Relaxed point defects in Mg4PtIr6As6 (Im-3m)

Each is one defect in a periodic cell, named by the atoms that it adds and removes. Nearby atoms may have rearranged, and its site needn't be the most stable one. Unless it was free, the lattice is the bulk crystal's, which may come from another functional.

One interstitial He atom (As6HeIr6Mg4Pt), relaxed in r2SCAN with the lattice free:
18
Lattice="4.085 4.085 -4.0856 4.1144 4.1144 4.1442 4.1458 -4.1164 4.1149" pbc="T T T"
Pt 4.087 4.083 -3.941
Mg 2.444 2.439 -2.301
As 4.214 4.21 -1.354
He 1.464 1.46 -1.312
As 5.647 0.095 0.047
As 2.727 0.024 0.118
Ir 4.179 2.115 0.071
As 8.259 2.692 0.147
Ir 6.234 4.186 0.113
As 4.144 4.14 1.565
Mg 2.181 -1.985 2.128
Ir 4.22 0.06 2.143
Mg 2.134 2.13 2.111
Mg 6.25 2.146 2.157
Ir 8.295 4.184 2.172
Ir 6.265 0.058 4.186
As 4.245 1.526 4.162
Ir 8.336 2.114 4.228
